Relaxed surfaces of MgPCaCl (P-3m1)

Miller indices refer to the conventional cell with roughly a = 4.2 Å, c = 12.8 Å. A slab's termination, or an adsorbate's site, needn't be the most stable one. Unless it was free, the lattice is the bulk crystal's, which may come from another functional.

A (0001) slab (2 Ca, 2 Cl, 2 Mg and 2 P atoms), relaxed in r2SCAN:
8
Lattice="4.2001 0 0 -2.1001 3.6374 0 0 0 24.7055" pbc="T T F"
Cl 2.1 1.212 7.51
Ca 0 0 8.844
P 0 2.425 10.635
Mg 2.1 1.212 11.418
Mg 0 2.425 13.287
P 2.1 1.212 14.071
Ca 0 0 15.861
Cl 0 2.425 17.195
